Relaxed structures: 4H SiC(11-20) on Pnma Sr2Ge(100)

1 cell of SiC(11-20) on 1 of Sr2Ge(100), with [1-100] along [010]; the film is strained by −3.5% and −4.9% in the plane and +1.8% along its normal. The learned potential PET-MAD placed the film on the substrate, for up to three pairs of terminations. DFT then relaxed up to 6 Å on each side of the interface, with the rest of the substrate held and the rest of the film rigid, and the same atoms of each slab alone.

The interface (48 C, 12 Ge, 48 Si and 24 Sr atoms), relaxed in r2SCAN+rVV10:
132
Lattice="5.1402 0 0 0 9.5694 0 0 0 57.6" pbc="T T F"
Sr 1.286 7.729 7.225
Sr 1.284 3.782 7.707
Ge 3.856 5.863 8.455
Ge 1.287 0.982 8.928
Sr 3.858 8.996 9.579
Sr 3.861 3.115 10.555
Sr 1.289 6.472 10.917
Sr 1.285 0.746 12.083
Ge 1.285 3.81 12.841
Ge 3.855 8.595 12.784
Sr 3.855 5.537 13.608
Sr 3.855 1.677 14.689
Sr 1.285 7.893 14.991
Sr 1.285 4.032 16.072
Ge 3.855 5.759 16.839
Ge 1.285 0.974 16.896
Sr 3.855 8.817 17.663
Sr 3.855 3.108 18.744
Sr 1.285 6.461 19.046
Sr 1.285 0.753 20.127
Ge 3.855 8.595 20.894
Ge 1.285 3.81 20.951
Sr 3.855 5.537 21.718
Sr 3.855 1.677 22.799
Sr 1.285 7.893 23.101
Sr 1.285 4.032 24.182
Ge 3.855 5.759 24.949
Ge 1.285 0.974 25.006
Sr 3.861 8.803 25.793
Sr 3.86 2.996 26.782
Sr 1.221 6.413 27.199
Sr 1.279 0.489 28.429
Ge 3.939 8.56 28.865
Ge 0.997 3.684 29.198
Sr 3.864 5.657 29.778
Sr 3.611 1.926 30.334
Si 0.081 3.79 32.091
C 0.016 6.683 32.112
Si 0.112 8.486 32.052
C 0.035 1.973 32.234
C 3.425 4.325 32.173
C 1.825 9.119 32.159
Si 1.575 1.223 32.526
Si 3.591 6.02 32.585
Si 2.6 3.758 33.727
C 0.865 4.332 33.719
Si 0.842 6.153 33.716
Si 2.653 8.56 33.711
C 4.402 9.094 33.684
Si 4.365 1.354 33.76
C 2.634 1.941 33.81
C 2.562 6.749 33.841
C 0.045 1.93 35.342
Si 0.024 3.755 35.305
C 3.414 4.318 35.324
C 0.03 6.714 35.323
Si 0.074 8.537 35.294
C 1.824 9.104 35.319
Si 1.787 1.355 35.377
Si 3.428 6.144 35.386
Si 4.362 1.359 36.901
C 2.622 1.938 36.914
Si 2.594 3.759 36.894
C 0.847 4.318 36.884
Si 0.86 6.145 36.892
C 2.599 6.724 36.919
Si 2.637 8.546 36.892
C 4.386 9.101 36.879
Si 1.788 1.361 38.462
C 0.044 1.934 38.462
Si 0.023 3.758 38.463
C 3.419 4.318 38.463
Si 3.438 6.146 38.462
C 0.041 6.718 38.462
Si 0.064 8.543 38.462
C 1.808 9.102 38.462
Si 4.358 1.361 40.026
C 2.614 1.934 40.026
Si 2.593 3.758 40.027
C 0.849 4.318 40.027
Si 0.868 6.146 40.026
C 2.611 6.718 40.027
Si 2.634 8.543 40.027
C 4.378 9.102 40.027
Si 1.788 1.361 41.591
C 0.044 1.934 41.591
Si 0.023 3.758 41.592
C 3.419 4.318 41.592
Si 3.438 6.146 41.591
C 0.041 6.718 41.591
Si 0.064 8.543 41.591
C 1.808 9.102 41.591
Si 4.358 1.361 43.155
C 2.614 1.934 43.155
Si 2.593 3.758 43.156
C 0.849 4.318 43.156
Si 0.868 6.146 43.155
C 2.611 6.718 43.156
Si 2.634 8.543 43.156
C 4.378 9.102 43.156
Si 1.797 1.361 44.725
C 0.051 1.934 44.711
Si 0.013 3.759 44.719
C 3.408 4.318 44.718
Si 3.43 6.146 44.725
C 0.034 6.72 44.712
Si 0.074 8.544 44.718
C 1.819 9.103 44.718
Si 4.373 1.358 46.266
C 2.624 1.929 46.294
Si 2.564 3.756 46.271
C 0.817 4.316 46.289
Si 0.854 6.144 46.267
C 2.603 6.715 46.294
Si 2.662 8.541 46.271
C 4.409 9.101 46.289
C 0.082 1.946 47.84
C 0.002 6.731 47.841
Si 1.824 1.361 47.902
Si 5.118 3.765 47.887
C 3.379 4.324 47.855
Si 3.401 6.147 47.904
Si 0.107 8.55 47.887
C 1.847 9.108 47.856
Si 4.23 1.256 49.206
Si 2.372 3.633 49.236
Si 0.995 6.043 49.209
Si 2.852 8.417 49.239
C 0.769 4.336 49.43
C 4.456 9.119 49.433
C 2.637 1.927 49.485
C 2.59 6.71 49.49

The strained slab of 4H SiC(11-20) alone (48 C and 48 Si atoms), relaxed in r2SCAN+rVV10:
96
Lattice="5.1402 0 0 0 9.5694 0 0 0 30.72" pbc="T T F"
C 4.827 2.155 6.653
C 2.985 4.574 6.727
C 4.811 6.939 6.653
C 1.513 9.359 6.726
Si 4.599 3.878 6.9
Si 5.041 8.662 6.901
Si 1.298 1.497 6.953
Si 3.2 6.282 6.953
Si 4.029 1.596 8.252
C 2.286 2.179 8.326
Si 2.194 4 8.28
C 0.448 4.554 8.299
Si 0.469 6.38 8.252
C 2.212 6.964 8.326
Si 2.304 8.785 8.279
C 4.05 9.339 8.299
Si 1.437 1.591 9.899
C 4.828 2.162 9.87
Si 4.774 3.984 9.892
C 3.026 4.55 9.879
Si 3.061 6.376 9.899
C 4.81 6.946 9.87
Si 4.865 8.769 9.892
C 1.473 9.335 9.878
Si 4.003 1.594 11.441
Si 2.221 3.991 11.45
C 0.475 4.552 11.446
Si 0.495 6.379 11.442
Si 2.278 8.776 11.449
C 4.024 9.336 11.446
C 2.26 2.169 11.455
C 2.239 6.954 11.455
Si 1.424 1.593 13.012
C 4.821 2.166 13.012
Si 4.799 3.99 13.014
C 3.056 4.55 13.013
Si 3.074 6.378 13.012
C 4.817 6.95 13.013
Si 4.84 8.775 13.013
C 1.444 9.334 13.013
Si 3.994 1.593 14.577
C 2.25 2.166 14.577
Si 2.229 3.99 14.578
C 0.485 4.55 14.578
Si 0.504 6.378 14.577
C 2.247 6.95 14.577
Si 2.27 8.775 14.577
C 4.014 9.334 14.577
Si 1.424 1.593 16.141
C 4.821 2.166 16.141
Si 4.799 3.99 16.143
C 3.056 4.55 16.142
Si 3.074 6.378 16.141
C 4.817 6.95 16.142
Si 4.84 8.775 16.142
C 1.444 9.334 16.142
Si 3.994 1.593 17.706
C 2.25 2.166 17.706
Si 2.229 3.99 17.707
C 0.485 4.55 17.707
Si 0.504 6.378 17.706
C 2.247 6.95 17.706
Si 2.27 8.775 17.706
C 4.014 9.334 17.706
Si 1.433 1.594 19.276
C 4.827 2.167 19.262
Si 4.789 3.991 19.27
C 3.044 4.55 19.268
Si 3.066 6.378 19.276
C 4.81 6.952 19.263
Si 4.85 8.777 19.269
C 1.455 9.335 19.268
Si 4.009 1.59 20.817
C 2.26 2.162 20.845
Si 2.2 3.988 20.821
C 0.453 4.548 20.84
Si 0.49 6.376 20.817
C 2.239 6.947 20.845
Si 2.298 8.773 20.821
C 4.045 9.333 20.839
C 4.859 2.178 22.39
Si 4.754 3.997 22.438
C 3.015 4.557 22.405
C 4.779 6.963 22.391
Si 4.883 8.782 22.438
C 1.483 9.34 22.406
Si 1.46 1.593 22.453
Si 3.037 6.38 22.455
Si 3.866 1.489 23.757
Si 2.008 3.865 23.786
Si 0.631 6.275 23.76
Si 2.488 8.649 23.789
C 2.273 2.159 24.036
C 0.405 4.568 23.981
C 2.226 6.942 24.041
C 4.092 9.351 23.983
